Relaxed crystal structures

GeRu2O7 (Fmmm), relaxed in r2SCAN+rVV10:
{"group": "Fmmm", "cell": {"a": 5.715, "b": 11.04, "c": 16.495}, "sites": [["Ge", "8f", 0.25, 0.25, 0.25], ["Ru", "16m", 0, 0.1338, 0.1082], ["O", "8h", 0, 0.1784, 0], ["O", "16j", 0.25, 0.25, 0.1356], ["O", "16m", 0, 0.1382, 0.2332], ["O", "16n", 0.2034, 0, 0.1026]]}

GeRu2O7 (C2/c), relaxed in r2SCAN+rVV10:
{"group": "C2/c", "cell": {"a": 16.722, "b": 4.601, "c": 5.237, "beta": 87.95}, "sites": [["Ge", "4d", 0.25, 0.25, 0.5], ["Ru", "8f", 0.0999, 0.2559, 0.202], ["O", "4e", 0, 0.0755, 0.25], ["O", "8f", 0.0699, 0.4313, 0.9046], ["O", "8f", 0.1469, 0.0822, 0.5109], ["O", "8f", 0.212, 0.4257, 0.2036]]}

GeRu2O7 (Pnma), relaxed in r2SCAN+rVV10:
{"group": "Pnma", "cell": {"a": 5.242, "b": 17.631, "c": 4.765}, "sites": [["Ge", "4c", 0.9426, 0.25, 0.0512], ["Ru", "8d", 0.835, 0.0731, 0.0065], ["O", "8d", 0.8724, 0.17, 0.8438], ["O", "8d", 0.5368, 0.0996, 0.1848], ["O", "8d", 0.1596, 0.0337, 0.8318], ["O", "4c", 0.2634, 0.25, 0.1418]]}

GeRu2O7 (Pnna), relaxed in r2SCAN+rVV10:
{"group": "Pnna", "cell": {"a": 5.405, "b": 16.819, "c": 4.435}, "sites": [["Ge", "4d", 0.5521, 0.25, 0.25], ["Ru", "8e", 0.2431, 0.0997, 0.2551], ["O", "4c", 0.25, 0, 0.0511], ["O", "8e", 0.9743, 0.0656, 0.4702], ["O", "8e", 0.5211, 0.1525, 0.0429], ["O", "8e", 0.2792, 0.2057, 0.4805]]}

GeRu2O7 (P-1), relaxed in r2SCAN+rVV10:
{"group": "P-1", "cell": {"a": 8.73, "b": 4.597, "c": 5.245, "alpha": 89.62, "beta": 87.17, "gamma": 74.8}, "sites": [["Ru", "1f", 0.5, 0, 0.5], ["Ru", "1e", 0.5, 0.5, 0], ["Ge", "2i", 0.2025, 0.1443, 0.1984], ["Ru", "2i", 0.1894, 0.6426, 0.6997], ["O", "2i", 0.0028, 0.0819, 0.2474], ["O", "2i", 0.1392, 0.3569, 0.9059], ["O", "2i", 0.143, 0.4945, 0.4026], ["O", "2i", 0.2875, 0.9256, 0.4951], ["O", "2i", 0.2858, 0.792, 0.0001], ["O", "2i", 0.4135, 0.2148, 0.1926], ["O", "2i", 0.4163, 0.3718, 0.6922]]}

GeRu2O7 (P21/c), relaxed in r2SCAN+rVV10:
{"group": "P2_1/c", "cell": {"a": 33.428, "b": 4.601, "c": 5.242, "beta": 88.17}, "sites": [["Ge", "4e", 0.3941, 0.0029, 0.5654], ["Ge", "4e", 0.4646, -0.0006, 0.8562], ["Ru", "4e", 0.0395, 0.9965, 0.1549], ["Ru", "4e", 0.1395, 0.9962, 0.0551], ["Ru", "4e", 0.2189, 0.003, 0.3653], ["Ru", "4e", 0.3188, 0.0065, 0.2701], ["O", "4e", 0.0172, 0.1652, 0.8374], ["O", "4e", 0.0538, 0.8211, 0.4526], ["O", "4e", 0.0895, 0.1722, 0.1049], ["O", "4e", 0.1254, 0.8229, 0.7554], ["O", "4e", 0.1619, 0.1636, 0.3699], ["O", "4e", 0.1964, 0.8363, 0.0502], ["O", "4e", 0.2328, 0.1775, 0.6646], ["O", "4e", 0.2687, 0.8257, 0.3153], ["O", "4e", 0.3034, 0.1832, 0.9734], ["O", "4e", 0.3429, 0.8298, 0.5764], ["O", "4e", 0.3743, 0.1778, 0.2724], ["O", "4e", 0.4143, 0.8197, 0.8573], ["O", "4e", 0.4443, 0.1799, 0.5655], ["O", "4e", 0.4853, 0.8195, 0.1459]]}

GeRu2O7 (P21/m), relaxed in r2SCAN+rVV10:
{"group": "P2_1/m", "cell": {"a": 4.4, "b": 5.558, "c": 8.673, "beta": 103.79}, "sites": [["Ge", "2a", 0, 0, 0], ["Ru", "2e", 0.1539, 0.25, 0.3134], ["Ru", "2e", 0.3634, 0.25, 0.7106], ["O", "2e", 0.0524, 0.25, 0.5107], ["O", "2e", 0.2508, 0.25, 0.0928], ["O", "2e", 0.7128, 0.25, 0.9149], ["O", "4f", 0.1428, 0.5002, 0.8063], ["O", "4f", 0.4357, 0.0008, 0.3654]]}

GeRu2O7 (C2/c), relaxed in r2SCAN+U:
{"group": "C2/c", "cell": {"a": 16.768, "b": 4.626, "c": 5.272, "beta": 88.19}, "sites": [["Ge", "4d", 0.25, 0.25, 0.5], ["Ru", "8f", 0.1005, 0.2568, 0.203], ["O", "4e", 0, 0.0799, 0.25], ["O", "8f", 0.0702, 0.4287, 0.9038], ["O", "8f", 0.1475, 0.0822, 0.5102], ["O", "8f", 0.212, 0.4258, 0.2048]]}

GeRu2O7 (C2221), relaxed in r2SCAN+rVV10:
{"group": "C222_1", "cell": {"a": 4.567, "b": 60.266, "c": 4.393}, "sites": [["Ge", "4b", 0, 0.1912, 0.25], ["Ge", "4b", 0, 0.2383, 0.25], ["Ge", "4b", 0, 0.2854, 0.25], ["Ru", "4b", 0, 0.1407, 0.25], ["Ru", "4b", 0, 0.3347, 0.25], ["Ru", "4b", 0, 0.5211, 0.25], ["Ru", "4b", 0, 0.5735, 0.25], ["Ru", "4b", 0, 0.9015, 0.25], ["Ru", "4b", 0, 0.9539, 0.25], ["O", "4a", 0.3223, 0, 0], ["O", "8c", 0.1707, 0.0718, 0.5311], ["O", "8c", 0.1708, 0.4522, 0.5311], ["O", "8c", 0.1743, 0.1675, 0.4597], ["O", "8c", 0.1785, 0.1195, 0.4997], ["O", "8c", 0.1824, 0.3087, 0.459], ["O", "8c", 0.1827, 0.2147, 0.4541], ["O", "8c", 0.1835, 0.2618, 0.4525], ["O", "8c", 0.1878, 0.0248, 0.5167], ["O", "8c", 0.1878, 0.4052, 0.5165], ["O", "8c", 0.1903, 0.356, 0.4787]]}

GeRu2O7 (C2221), relaxed in r2SCAN+rVV10:
{"group": "C222_1", "cell": {"a": 4.567, "b": 20.089, "c": 4.39}, "sites": [["Ge", "4b", 0, 0.215, 0.25], ["Ru", "4b", 0, 0.0634, 0.25], ["Ru", "4b", 0, 0.3628, 0.25], ["O", "4a", 0.8211, 0, 0], ["O", "8c", 0.1729, 0.1438, 0.4612], ["O", "8c", 0.1801, 0.2847, 0.4627], ["O", "8c", 0.1892, 0.4267, 0.4798]]}
